Relaxed structures from a DFT study of an adlayer of atomic N on Al-terminated RuAl(100)

They can include metastable forms and reference structures, such as a clean host or a free molecule. Learned potentials proposed many of the starting structures, and made any amorphous part.

A slab (Al48N12Ru36), relaxed in rev-vdW-DF2 with the first 48 atoms held:
96
Lattice="10.7907 0 0 -4.1503 9.9606 0 0 0 22.5" pbc="T T F"
Al 0 0 6
Al 4.15 0.83 6
Al 8.3 1.66 6
Al 1.66 2.49 6
Al 5.81 3.32 6
Al -0.83 4.15 6
Al 3.32 4.98 6
Al 7.471 5.81 6
Al 0.83 6.64 6
Al 4.98 7.471 6
Al -1.66 8.3 6
Al 2.49 9.131 6
Ru 2.075 0.415 7.496
Ru 6.225 1.245 7.496
Ru -0.415 2.075 7.496
Ru 3.735 2.905 7.496
Ru 7.886 3.735 7.496
Ru 1.245 4.565 7.496
Ru 5.395 5.395 7.496
Ru -1.245 6.225 7.496
Ru 2.905 7.056 7.496
Ru 7.055 7.886 7.496
Ru 0.415 8.716 7.496
Ru 4.565 9.546 7.496
Al 0 0 8.993
Al 4.15 0.83 8.993
Al 8.3 1.66 8.993
Al 1.66 2.49 8.993
Al 5.81 3.32 8.993
Al -0.83 4.15 8.993
Al 3.32 4.98 8.993
Al 7.471 5.81 8.993
Al 0.83 6.64 8.993
Al 4.98 7.471 8.993
Al -1.66 8.3 8.993
Al 2.49 9.131 8.993
Ru 2.075 0.415 10.489
Ru 6.225 1.245 10.489
Ru -0.415 2.075 10.489
Ru 3.735 2.905 10.489
Ru 7.886 3.735 10.489
Ru 1.245 4.565 10.489
Ru 5.395 5.395 10.489
Ru -1.245 6.225 10.489
Ru 2.905 7.056 10.489
Ru 7.055 7.886 10.489
Ru 0.415 8.716 10.489
Ru 4.565 9.546 10.489
Al 4.15 0.831 11.907
Al 5.81 3.321 11.907
Al 7.47 5.81 11.907
Al -1.661 8.301 11.907
Al 8.293 1.665 11.982
Al 1.666 2.486 11.982
Al -0.837 4.155 11.982
Al 3.327 4.976 11.982
Al 0.823 6.645 11.982
Al 4.987 7.466 11.982
Al 2.483 9.135 11.982
Al -4.144 9.956 11.982
Ru 2.116 0.388 13.409
Ru 6.183 1.273 13.408
Ru 3.776 2.878 13.409
Ru 7.843 3.763 13.409
Ru 5.436 5.368 13.409
Ru -1.287 6.254 13.408
Ru 7.096 7.858 13.409
Ru 0.373 8.744 13.408
Ru 1.244 4.566 13.55
Ru 2.904 7.056 13.55
Ru 4.564 9.546 13.55
Ru -0.416 2.076 13.55
N 9.544 0.831 15.086
N 0.414 3.321 15.087
N 2.074 5.811 15.087
N 3.735 8.301 15.087
Al 8.003 1.858 15.177
Al 1.955 2.293 15.174
Al -1.127 4.349 15.175
Al 3.614 4.783 15.175
Al 0.533 6.838 15.174
Al 5.276 7.273 15.178
Al 2.194 9.328 15.173
Al -3.856 9.765 15.172
Al 4.15 0.83 15.329
Al 5.809 3.321 15.327
Al 7.469 5.81 15.326
Al -1.661 8.3 15.33
N 2.119 0.385 15.651
N 6.179 1.275 15.651
N 3.779 2.876 15.651
N 7.84 3.765 15.651
N 5.438 5.367 15.651
N -1.291 6.256 15.651
N 7.098 7.856 15.651
N 0.369 8.746 15.651

A slab (Al48N12Ru36), relaxed in rev-vdW-DF2 with the first 48 atoms held:
96
Lattice="10.7907 0 0 -4.1503 9.9606 0 0 0 22.5" pbc="T T F"
Al 0 0 6
Al 4.15 0.83 6
Al 8.3 1.66 6
Al 1.66 2.49 6
Al 5.81 3.32 6
Al -0.83 4.15 6
Al 3.32 4.98 6
Al 7.471 5.81 6
Al 0.83 6.64 6
Al 4.98 7.471 6
Al -1.66 8.3 6
Al 2.49 9.131 6
Ru 2.075 0.415 7.496
Ru 6.225 1.245 7.496
Ru -0.415 2.075 7.496
Ru 3.735 2.905 7.496
Ru 7.886 3.735 7.496
Ru 1.245 4.565 7.496
Ru 5.395 5.395 7.496
Ru -1.245 6.225 7.496
Ru 2.905 7.056 7.496
Ru 7.055 7.886 7.496
Ru 0.415 8.716 7.496
Ru 4.565 9.546 7.496
Al 0 0 8.993
Al 4.15 0.83 8.993
Al 8.3 1.66 8.993
Al 1.66 2.49 8.993
Al 5.81 3.32 8.993
Al -0.83 4.15 8.993
Al 3.32 4.98 8.993
Al 7.471 5.81 8.993
Al 0.83 6.64 8.993
Al 4.98 7.471 8.993
Al -1.66 8.3 8.993
Al 2.49 9.131 8.993
Ru 2.075 0.415 10.489
Ru 6.225 1.245 10.489
Ru -0.415 2.075 10.489
Ru 3.735 2.905 10.489
Ru 7.886 3.735 10.489
Ru 1.245 4.565 10.489
Ru 5.395 5.395 10.489
Ru -1.245 6.225 10.489
Ru 2.905 7.056 10.489
Ru 7.055 7.886 10.489
Ru 0.415 8.716 10.489
Ru 4.565 9.546 10.489
Al 0 0.012 11.975
Al 4.162 0.835 11.977
Al 8.301 1.673 11.976
Al 1.67 2.495 11.974
Al 5.81 3.331 11.976
Al -0.819 4.155 11.977
Al 3.321 4.993 11.975
Al 7.482 5.816 11.976
Al 0.83 6.652 11.976
Al 4.991 7.475 11.976
Al -1.66 8.313 11.977
Al 2.501 9.135 11.976
Ru 1.976 0.515 13.472
Ru 6.356 1.192 13.472
Ru -0.511 2.171 13.472
Ru 3.859 2.854 13.472
Ru 7.787 3.834 13.472
Ru 1.375 4.512 13.472
Ru 5.299 5.492 13.472
Ru -1.117 6.172 13.472
Ru 2.807 7.153 13.472
Ru 7.181 7.834 13.472
Ru 0.319 8.813 13.472
Ru 4.693 9.493 13.472
Al 3.526 1.039 15.495
Al 8.733 1.165 15.496
Al 1.037 2.7 15.497
Al 6.244 2.825 15.495
Al -1.454 4.36 15.496
Al 3.753 4.486 15.495
Al 6.847 6.02 15.495
Al 1.263 6.145 15.496
Al 4.357 7.68 15.495
Al -1.227 7.806 15.495
Al 1.867 9.341 15.497
Al -3.717 9.466 15.496
N 1.667 0.948 15.683
N 6.874 1.074 15.682
N -0.823 2.608 15.68
N 4.384 2.734 15.678
N 7.478 4.268 15.682
N 1.894 4.394 15.683
N 4.987 5.928 15.68
N -0.597 6.054 15.681
N 2.497 7.588 15.681
N -3.087 7.714 15.68
N 0.007 9.249 15.68
N 5.214 9.374 15.682

A slab (Al48Ru36), relaxed in rev-vdW-DF2 with the first 48 atoms held:
84
Lattice="10.7907 0 0 -4.1503 9.9606 0 0 0 22.5" pbc="T T F"
Al 0 0 6
Al 4.15 0.83 6
Al 8.3 1.66 6
Al 1.66 2.49 6
Al 5.81 3.32 6
Al -0.83 4.15 6
Al 3.32 4.98 6
Al 7.471 5.81 6
Al 0.83 6.64 6
Al 4.98 7.471 6
Al -1.66 8.3 6
Al 2.49 9.131 6
Ru 2.075 0.415 7.496
Ru 6.225 1.245 7.496
Ru -0.415 2.075 7.496
Ru 3.735 2.905 7.496
Ru 7.886 3.735 7.496
Ru 1.245 4.565 7.496
Ru 5.395 5.395 7.496
Ru -1.245 6.225 7.496
Ru 2.905 7.056 7.496
Ru 7.055 7.886 7.496
Ru 0.415 8.716 7.496
Ru 4.565 9.546 7.496
Al 0 0 8.993
Al 4.15 0.83 8.993
Al 8.3 1.66 8.993
Al 1.66 2.49 8.993
Al 5.81 3.32 8.993
Al -0.83 4.15 8.993
Al 3.32 4.98 8.993
Al 7.471 5.81 8.993
Al 0.83 6.64 8.993
Al 4.98 7.471 8.993
Al -1.66 8.3 8.993
Al 2.49 9.131 8.993
Ru 2.075 0.415 10.489
Ru 6.225 1.245 10.489
Ru -0.415 2.075 10.489
Ru 3.735 2.905 10.489
Ru 7.886 3.735 10.489
Ru 1.245 4.565 10.489
Ru 5.395 5.395 10.489
Ru -1.245 6.225 10.489
Ru 2.905 7.056 10.489
Ru 7.055 7.886 10.489
Ru 0.415 8.716 10.489
Ru 4.565 9.546 10.489
Al 0 0 11.968
Al 4.15 0.83 11.968
Al 8.301 1.66 11.968
Al 1.66 2.49 11.968
Al 5.81 3.32 11.968
Al -0.83 4.15 11.968
Al 3.32 4.98 11.968
Al 7.471 5.81 11.968
Al 0.83 6.64 11.968
Al 4.98 7.47 11.968
Al -1.66 8.3 11.968
Al 2.49 9.131 11.968
Ru 2.075 0.415 13.533
Ru 6.225 1.245 13.532
Ru -0.415 2.075 13.533
Ru 3.735 2.905 13.532
Ru 7.886 3.735 13.533
Ru 1.245 4.565 13.532
Ru 5.395 5.395 13.533
Ru -1.245 6.225 13.533
Ru 2.905 7.056 13.533
Ru 7.055 7.886 13.533
Ru 0.415 8.715 13.533
Ru 4.565 9.546 13.533
Al 0 0 14.793
Al 4.15 0.83 14.792
Al 8.3 1.66 14.793
Al 1.66 2.49 14.792
Al 5.81 3.32 14.792
Al -0.83 4.15 14.793
Al 3.32 4.98 14.792
Al 7.471 5.81 14.792
Al 0.83 6.64 14.793
Al 4.98 7.471 14.793
Al -1.66 8.3 14.793
Al 2.49 9.131 14.793
